Relaxed structures from a DFT study of these cases:
- the reaction Si(nPr)(OMe)3 → C6H15O3Si* + H* (by C-H scission; Si(nPr)(OMe)3 = trimethoxy(propyl)silane) on bare W(110)
- the reaction Si(nPr)(OMe)3 → Si(nPr)(OMe)2* + OMe* (Si(nPr)(OMe)3 = trimethoxy(propyl)silane) on bare W(110)
- trimethoxy(propyl)silane adsorbed on bare W(110)

They can include metastable forms and reference structures, such as a clean host or a free molecule. Learned potentials proposed many of the starting structures, and made any amorphous part.

A slab (C6H16O3SiW64), relaxed in r2SCAN+rVV10 with the first 32 atoms held:
90
Lattice="10.9511 0 0 -3.6504 10.3248 0 0 0 30" pbc="T T F"
W 0.913 1.291 6
W 3.65 1.291 6
W 6.388 1.291 6
W 9.126 1.291 6
W 0 3.872 6
W 2.738 3.872 6
W 5.476 3.872 6
W 8.213 3.872 6
W -0.913 6.453 6
W 1.825 6.453 6
W 4.563 6.453 6
W 7.301 6.453 6
W -1.825 9.034 6
W 0.913 9.034 6
W 3.65 9.034 6
W 6.388 9.034 6
W 0 0 8.235
W 2.738 0 8.235
W 5.476 0 8.235
W 8.213 0 8.235
W -0.913 2.581 8.235
W 1.825 2.581 8.235
W 4.563 2.581 8.235
W 7.301 2.581 8.235
W -1.825 5.162 8.235
W 0.913 5.162 8.235
W 3.65 5.162 8.235
W 6.388 5.162 8.235
W -2.738 7.744 8.235
W 0 7.744 8.235
W 2.738 7.744 8.235
W 5.476 7.744 8.235
W 0.913 1.288 10.475
W 3.652 1.29 10.472
W 6.388 1.292 10.478
W 9.125 1.29 10.48
W 0 3.873 10.473
W 2.727 3.88 10.488
W 5.462 3.88 10.481
W 8.211 3.871 10.469
W -0.899 6.445 10.479
W 1.835 6.444 10.488
W 4.563 6.451 10.473
W 7.304 6.454 10.469
W -1.824 9.033 10.478
W 0.912 9.034 10.472
W 3.65 9.036 10.477
W 6.389 9.035 10.481
W 5.476 0.004 12.645
W 1.81 2.549 12.617
W 4.558 2.564 12.626
W 7.296 2.58 12.645
W 10.023 2.564 12.624
W 6.403 5.172 12.621
W 9.112 5.155 12.621
W -2.73 7.745 12.644
W 0.009 7.76 12.625
W 2.749 7.779 12.616
W 5.49 7.763 12.623
W -0.912 10.318 12.642
W 8.214 0.007 12.656
W 0.9 5.151 12.729
W 3.664 5.173 12.729
W -3.65 10.32 12.654
O 0.934 5.152 15.004
O 3.618 5.251 14.99
H 5.603 4.841 15.417
H -1.008 5.738 15.361
H 1.823 2.356 15.475
H 4.336 2.521 15.461
H -0.712 3.983 15.529
H 5.143 6.568 15.451
C -0.314 4.98 15.731
C 4.836 5.557 15.722
H 3.247 0.31 15.845
Si 2.3 4.708 15.862
C 2.364 2.911 16.259
C 3.778 2.332 16.392
H 4.777 0.433 16.714
C 3.763 0.834 16.656
H 1.271 7.314 16.657
H -0.133 5.122 16.799
H 4.647 5.482 16.794
H 3.034 7.453 16.762
H 1.796 2.745 17.183
H 4.328 2.849 17.187
O 2.266 5.569 17.245
C 2.153 6.996 17.221
H 3.243 0.605 17.59
H 2.066 7.34 18.251

A slab (C6H16O3SiW64), relaxed in r2SCAN+rVV10 with the first 32 atoms held:
90
Lattice="10.9511 0 0 -3.6504 10.3248 0 0 0 30" pbc="T T F"
W 0.913 1.291 6
W 3.65 1.291 6
W 6.388 1.291 6
W 9.126 1.291 6
W 0 3.872 6
W 2.738 3.872 6
W 5.476 3.872 6
W 8.213 3.872 6
W -0.913 6.453 6
W 1.825 6.453 6
W 4.563 6.453 6
W 7.301 6.453 6
W -1.825 9.034 6
W 0.913 9.034 6
W 3.65 9.034 6
W 6.388 9.034 6
W 0 0 8.235
W 2.738 0 8.235
W 5.476 0 8.235
W 8.213 0 8.235
W -0.913 2.581 8.235
W 1.825 2.581 8.235
W 4.563 2.581 8.235
W 7.301 2.581 8.235
W -1.825 5.162 8.235
W 0.913 5.162 8.235
W 3.65 5.162 8.235
W 6.388 5.162 8.235
W -2.738 7.744 8.235
W 0 7.744 8.235
W 2.738 7.744 8.235
W 5.476 7.744 8.235
W 0.904 1.298 10.487
W 3.65 1.289 10.474
W 6.397 1.273 10.481
W 9.123 1.296 10.513
W 0.009 3.88 10.464
W 2.743 3.876 10.473
W 5.485 3.861 10.473
W 8.224 3.859 10.476
W 4.562 6.449 10.469
W -0.909 6.457 10.474
W 1.824 6.454 10.483
W 7.303 6.451 10.454
W -1.832 9.045 10.48
W 0.91 9.037 10.482
W 3.645 9.027 10.467
W 6.381 9.047 10.482
W 2.72 0.002 12.65
W 1.836 2.59 12.629
W 4.538 2.567 12.62
W -1.816 5.197 12.601
W 0.928 5.177 12.633
W 3.65 5.154 12.644
W 6.393 5.162 12.603
W 2.737 7.745 12.639
W 5.456 7.703 12.584
W 8.213 7.737 12.621
W 1.824 10.316 12.647
W 8.201 0.003 12.737
W -0.875 2.643 12.718
W 7.281 2.594 12.725
W 0.003 7.753 12.651
W -3.635 10.287 12.703
O 6.051 10.195 14.516
Si 8.415 1.429 14.912
O 9.813 2.441 14.909
O 7.245 2.755 14.871
H 6.448 8.18 14.861
H 6.429 4.581 15.309
C 6.111 9.074 15.413
H 8.204 4.483 15.519
C 7.258 3.946 15.647
H 0.526 1.492 15.718
H 0.547 3.272 15.713
H 5.127 8.885 15.841
C -0.077 2.391 15.872
H 6.847 9.282 16.194
H 3.017 9.584 16.186
H 5.884 0.808 16.279
C 8.006 0.893 16.669
H 7.101 3.695 16.7
C 6.647 0.189 16.765
H -0.501 2.404 16.878
H 8.785 0.285 17.132
H 7.967 1.818 17.258
H 1.618 9.718 18.242
C 2.587 10.219 18.202
H 3.319 9.573 18.694
H 6.165 0.815 18.787

A slab (C6H16O3SiW64), relaxed in r2SCAN+rVV10 with the first 32 atoms held:
90
Lattice="10.9511 0 0 -3.6504 10.3248 0 0 0 30" pbc="T T F"
W 0.913 1.291 6
W 3.65 1.291 6
W 6.388 1.291 6
W 9.126 1.291 6
W 0 3.872 6
W 2.738 3.872 6
W 5.476 3.872 6
W 8.213 3.872 6
W -0.913 6.453 6
W 1.825 6.453 6
W 4.563 6.453 6
W 7.301 6.453 6
W -1.825 9.034 6
W 0.913 9.034 6
W 3.65 9.034 6
W 6.388 9.034 6
W 0 0 8.235
W 2.738 0 8.235
W 5.476 0 8.235
W 8.213 0 8.235
W -0.913 2.581 8.235
W 1.825 2.581 8.235
W 4.563 2.581 8.235
W 7.301 2.581 8.235
W -1.825 5.162 8.235
W 0.913 5.162 8.235
W 3.65 5.162 8.235
W 6.388 5.162 8.235
W -2.738 7.744 8.235
W 0 7.744 8.235
W 2.738 7.744 8.235
W 5.476 7.744 8.235
W 0.911 1.292 10.481
W 3.65 1.289 10.472
W 6.375 1.298 10.479
W 9.127 1.289 10.474
W 0.003 3.872 10.471
W 2.753 3.862 10.487
W 5.467 3.879 10.492
W 8.204 3.88 10.48
W 1.833 6.448 10.472
W 4.578 6.44 10.487
W -0.91 6.454 10.472
W 7.304 6.453 10.474
W -1.827 9.035 10.481
W 0.912 9.033 10.469
W 3.651 9.033 10.468
W 6.386 9.034 10.48
W 8.217 0.002 12.641
W -0.91 2.58 12.649
W 1.805 2.566 12.624
W 7.333 2.562 12.595
W -1.807 5.172 12.623
W 0.901 5.152 12.618
W -2.731 7.749 12.636
W 0.002 7.737 12.637
W 2.736 7.761 12.612
W 5.487 7.763 12.62
W -0.918 10.311 12.631
W 1.818 10.31 12.617
W 10.948 0 12.654
W 4.559 2.569 12.748
W 3.671 5.151 12.696
W 6.406 5.169 12.754
H 2.901 5.729 14.538
O 4.708 2.629 14.947
O 6.416 4.924 14.943
H 4.451 0.655 15.42
Si 4.943 4.246 15.375
H 2.313 7.96 15.357
H 6.137 1.233 15.519
H 8.397 4.863 15.503
C 3.498 5.418 15.453
H 4.7 7.206 15.517
C 5.095 1.477 15.737
H 7.595 6.45 15.67
C 7.483 5.375 15.814
H 2.709 4.906 16.023
C 3.927 6.727 16.133
C 2.767 7.693 16.321
H 4.965 1.692 16.794
H 7.229 5.129 16.841
H 3.1 8.622 16.788
H 1.978 7.253 16.937
O 5.27 4.052 16.998
H 4.396 6.506 17.097
H 3.492 3.128 17.608
C 4.279 3.797 17.974
H 3.805 4.728 18.303
H 4.756 3.329 18.837

A slab (C6H16O3SiW64), relaxed in r2SCAN+rVV10 with the first 32 atoms held:
90
Lattice="10.9511 0 0 -3.6504 10.3248 0 0 0 30" pbc="T T F"
W 0.913 1.291 6
W 3.65 1.291 6
W 6.388 1.291 6
W 9.126 1.291 6
W 0 3.872 6
W 2.738 3.872 6
W 5.476 3.872 6
W 8.213 3.872 6
W -0.913 6.453 6
W 1.825 6.453 6
W 4.563 6.453 6
W 7.301 6.453 6
W -1.825 9.034 6
W 0.913 9.034 6
W 3.65 9.034 6
W 6.388 9.034 6
W 0 0 8.235
W 2.738 0 8.235
W 5.476 0 8.235
W 8.213 0 8.235
W -0.913 2.581 8.235
W 1.825 2.581 8.235
W 4.563 2.581 8.235
W 7.301 2.581 8.235
W -1.825 5.162 8.235
W 0.913 5.162 8.235
W 3.65 5.162 8.235
W 6.388 5.162 8.235
W -2.738 7.744 8.235
W 0 7.744 8.235
W 2.738 7.744 8.235
W 5.476 7.744 8.235
W 0.911 1.29 10.476
W 3.651 1.292 10.476
W 6.376 1.301 10.479
W 9.124 1.29 10.476
W 0 3.873 10.47
W 2.75 3.865 10.488
W 5.463 3.877 10.487
W 8.213 3.871 10.469
W 1.838 6.443 10.481
W -0.911 6.454 10.476
W 4.562 6.452 10.476
W 7.303 6.453 10.477
W -1.825 9.033 10.48
W 0.913 9.032 10.47
W 3.65 9.036 10.47
W 6.389 9.036 10.482
W 8.211 0.007 12.645
W 1.802 2.557 12.622
W 7.314 2.595 12.622
W 10.026 2.579 12.635
W -1.817 5.163 12.643
W 0.901 5.155 12.62
W 6.418 5.187 12.614
W 0 7.739 12.646
W 2.743 7.758 12.623
W 5.489 7.763 12.627
W -0.925 10.302 12.626
W 1.821 10.309 12.622
W 4.56 2.569 12.728
W 3.656 5.176 12.73
W -2.731 7.745 12.656
W 7.293 10.322 12.653
O 4.554 2.601 15.02
O 3.756 5.142 15.027
H 5.763 0.946 15.285
H 1.605 2.442 15.305
H 2.568 6.787 15.441
H 4.331 7.087 15.465
H 4.025 0.679 15.624
H 1.131 4.106 15.569
C 4.862 1.37 15.735
C 3.54 6.39 15.744
H 6.546 5.428 15.86
H 7.07 3.741 16.032
Si 4.077 3.845 16.026
H -0.709 2.554 16.126
C 1.36 3.173 16.097
C 6.598 4.579 16.552
H 5.054 1.595 16.788
C 0.119 2.688 16.827
H 3.561 6.209 16.822
C 2.582 3.376 16.999
O 5.293 4.218 17.027
H 0.301 1.728 17.316
H 7.2 4.858 17.415
H 2.794 2.462 17.566
H -0.191 3.406 17.59
H 2.379 4.147 17.751

A slab (C6H16O3SiW64), relaxed in r2SCAN+rVV10 with the first 32 atoms held:
90
Lattice="10.9511 0 0 -3.6504 10.3248 0 0 0 30" pbc="T T F"
W 0.913 1.291 6
W 3.65 1.291 6
W 6.388 1.291 6
W 9.126 1.291 6
W 0 3.872 6
W 2.738 3.872 6
W 5.476 3.872 6
W 8.213 3.872 6
W -0.913 6.453 6
W 1.825 6.453 6
W 4.563 6.453 6
W 7.301 6.453 6
W -1.825 9.034 6
W 0.913 9.034 6
W 3.65 9.034 6
W 6.388 9.034 6
W 0 0 8.235
W 2.738 0 8.235
W 5.476 0 8.235
W 8.213 0 8.235
W -0.913 2.581 8.235
W 1.825 2.581 8.235
W 4.563 2.581 8.235
W 7.301 2.581 8.235
W -1.825 5.162 8.235
W 0.913 5.162 8.235
W 3.65 5.162 8.235
W 6.388 5.162 8.235
W -2.738 7.744 8.235
W 0 7.744 8.235
W 2.738 7.744 8.235
W 5.476 7.744 8.235
W 0.9 1.292 10.5
W 3.629 1.303 10.498
W 6.386 1.29 10.467
W 9.134 1.285 10.485
W 0.016 3.858 10.497
W 2.743 3.892 10.466
W 5.481 3.87 10.466
W 8.231 3.86 10.476
W -0.905 6.45 10.467
W 7.306 6.444 10.468
W 1.823 6.466 10.471
W 4.573 6.455 10.475
W -1.832 9.042 10.476
W 0.902 9.041 10.474
W 3.645 9.034 10.476
W 6.384 9.022 10.467
W 5.477 0.003 12.647
W 4.596 2.568 12.638
W 7.287 2.57 12.637
W 6.402 5.144 12.631
W -1.825 5.16 12.632
W 3.688 5.152 12.626
W -2.726 7.713 12.609
W 5.466 7.729 12.62
W -0.001 7.763 12.644
W 2.73 7.757 12.626
W 4.542 10.307 12.615
W 2.777 0.026 12.653
W 9.988 2.592 12.748
W 0.888 5.199 12.657
W 7.285 10.263 12.687
W 1.842 2.639 12.802
C 1.693 4.262 14.636
H 1.177 5.305 14.562
H 3.83 4.968 14.716
O 0.15 0.024 14.834
Si 0.824 1.606 14.841
O -0.7 2.436 14.964
H 0.998 3.878 15.384
C 2.995 4.589 15.366
H 8.818 1.047 15.562
H 6.881 8.541 15.591
H -2.313 8.856 15.647
C 9.197 2.032 15.849
H 8.394 2.765 15.761
H 3.419 3.659 15.758
C 7.645 9.296 15.783
H 2.48 6.584 16.019
O 1.478 1.615 16.348
C 2.819 5.64 16.455
H -3.403 9.703 16.79
H 9.574 2.006 16.874
H 3.758 5.828 16.98
H 2.073 5.318 17.186
H 0.567 3.214 17.33
C 1.259 2.385 17.508
H 2.209 2.794 17.857
H 0.843 1.752 18.299

A slab (C6H16O3SiW64), relaxed in r2SCAN+rVV10 with the first 32 atoms held:
90
Lattice="10.9511 0 0 -3.6504 10.3248 0 0 0 30" pbc="T T F"
W 0.913 1.291 6
W 3.65 1.291 6
W 6.388 1.291 6
W 9.126 1.291 6
W 0 3.872 6
W 2.738 3.872 6
W 5.476 3.872 6
W 8.213 3.872 6
W -0.913 6.453 6
W 1.825 6.453 6
W 4.563 6.453 6
W 7.301 6.453 6
W -1.825 9.034 6
W 0.913 9.034 6
W 3.65 9.034 6
W 6.388 9.034 6
W 0 0 8.235
W 2.738 0 8.235
W 5.476 0 8.235
W 8.213 0 8.235
W -0.913 2.581 8.235
W 1.825 2.581 8.235
W 4.563 2.581 8.235
W 7.301 2.581 8.235
W -1.825 5.162 8.235
W 0.913 5.162 8.235
W 3.65 5.162 8.235
W 6.388 5.162 8.235
W -2.738 7.744 8.235
W 0 7.744 8.235
W 2.738 7.744 8.235
W 5.476 7.744 8.235
W 0.896 1.304 10.478
W 3.647 1.292 10.471
W 6.391 1.285 10.48
W 9.123 1.308 10.49
W 0.006 3.876 10.47
W 2.738 3.873 10.473
W 5.484 3.868 10.476
W 8.225 3.866 10.478
W 1.822 6.449 10.48
W -0.907 6.453 10.465
W 4.555 6.451 10.465
W 7.296 6.461 10.476
W -1.83 9.041 10.486
W 0.909 9.034 10.473
W 3.643 9.008 10.453
W 6.379 9.041 10.508
W 2.739 0.006 12.641
W 5.452 -0.001 12.642
W 1.826 2.578 12.622
W 4.529 2.584 12.625
W -1.825 5.185 12.608
W 0.919 5.171 12.63
W 3.662 5.181 12.636
W 6.385 5.181 12.611
W -2.665 7.703 12.646
W -0.006 7.76 12.645
W 2.772 7.769 12.632
W 8.152 0.027 12.681
W -0.898 2.569 12.728
W 7.242 2.615 12.73
W 5.459 7.768 12.698
W 7.279 10.312 12.698
O 7.015 8.536 14.074
Si 8.441 1.243 14.853
O 9.864 2.249 14.889
O 7.323 2.589 14.941
H 5.466 1.821 15.499
C 7.142 8.348 15.494
H 5.657 3.588 15.572
H 0.172 3.623 15.733
H 7.339 7.291 15.684
C 6.154 2.635 15.76
H 9.396 4.064 15.789
C -0.837 3.246 15.892
H -2.978 8.96 15.852
H 6.205 8.645 15.962
H 3.931 8.902 15.982
H 2.71 10.011 16.517
C 8.363 0.496 16.587
C 3.725 9.664 16.743
H 9.378 0.164 16.837
H 6.441 2.562 16.811
H -0.921 2.787 16.879
H 8.13 1.288 17.31
C 3.756 9.038 18.131
H 3.046 8.213 18.21
H 4.751 8.647 18.36
H 3.509 9.773 18.902

A slab (C6H16O3SiW64), relaxed in r2SCAN+rVV10 with the first 32 atoms held:
90
Lattice="10.9511 0 0 -3.6504 10.3248 0 0 0 30" pbc="T T F"
W 0.913 1.291 6
W 3.65 1.291 6
W 6.388 1.291 6
W 9.126 1.291 6
W 0 3.872 6
W 2.738 3.872 6
W 5.476 3.872 6
W 8.213 3.872 6
W -0.913 6.453 6
W 1.825 6.453 6
W 4.563 6.453 6
W 7.301 6.453 6
W -1.825 9.034 6
W 0.913 9.034 6
W 3.65 9.034 6
W 6.388 9.034 6
W 0 0 8.235
W 2.738 0 8.235
W 5.476 0 8.235
W 8.213 0 8.235
W -0.913 2.581 8.235
W 1.825 2.581 8.235
W 4.563 2.581 8.235
W 7.301 2.581 8.235
W -1.825 5.162 8.235
W 0.913 5.162 8.235
W 3.65 5.162 8.235
W 6.388 5.162 8.235
W -2.738 7.744 8.235
W 0 7.744 8.235
W 2.738 7.744 8.235
W 5.476 7.744 8.235
W 0.919 1.309 10.463
W 3.66 1.285 10.469
W 6.406 1.272 10.492
W 9.132 1.296 10.512
W 0.003 3.884 10.469
W 2.741 3.877 10.48
W 5.483 3.859 10.474
W 8.225 3.863 10.477
W 4.543 6.439 10.453
W -0.92 6.462 10.481
W 1.816 6.453 10.481
W 7.298 6.459 10.469
W -1.826 9.039 10.483
W 0.914 9.035 10.481
W 3.652 9.017 10.474
W 6.384 9.041 10.491
W 2.75 0.002 12.639
W 4.535 2.546 12.642
W 1.821 2.587 12.619
W 6.406 5.141 12.611
W 0.916 5.171 12.638
W 3.627 5.17 12.642
W 9.111 5.192 12.615
W 2.741 7.747 12.64
W 5.429 7.695 12.626
W -0.018 7.753 12.649
W 1.843 10.319 12.65
W 0.068 0.015 12.666
W -0.892 2.616 12.733
W 7.302 2.587 12.707
W 8.178 7.738 12.688
W 8.217 0.006 12.765
H 4.926 4.244 13.704
C 6.673 8.508 14.352
O 6.334 9.914 14.369
H 5.735 7.954 14.691
Si 8.301 1.351 14.936
O 9.778 2.247 14.909
O 7.182 2.653 14.945
H 7.411 8.281 15.133
H 6.49 4.485 15.549
H 8.262 4.309 15.604
H 0.53 1.461 15.79
H 0.387 3.239 15.784
C 7.309 3.803 15.785
C -0.155 2.303 15.918
H 3.212 9.249 15.975
H 5.968 0.342 16.45
C 8.115 0.554 16.622
C 3.181 10.048 16.723
H 7.231 3.49 16.829
H 5.34 10.255 16.826
H -0.617 2.27 16.907
H 8.106 1.343 17.388
H 2.062 8.852 18.147
C 2.971 9.455 18.109
H 3.81 8.813 18.388
H 2.888 10.238 18.867
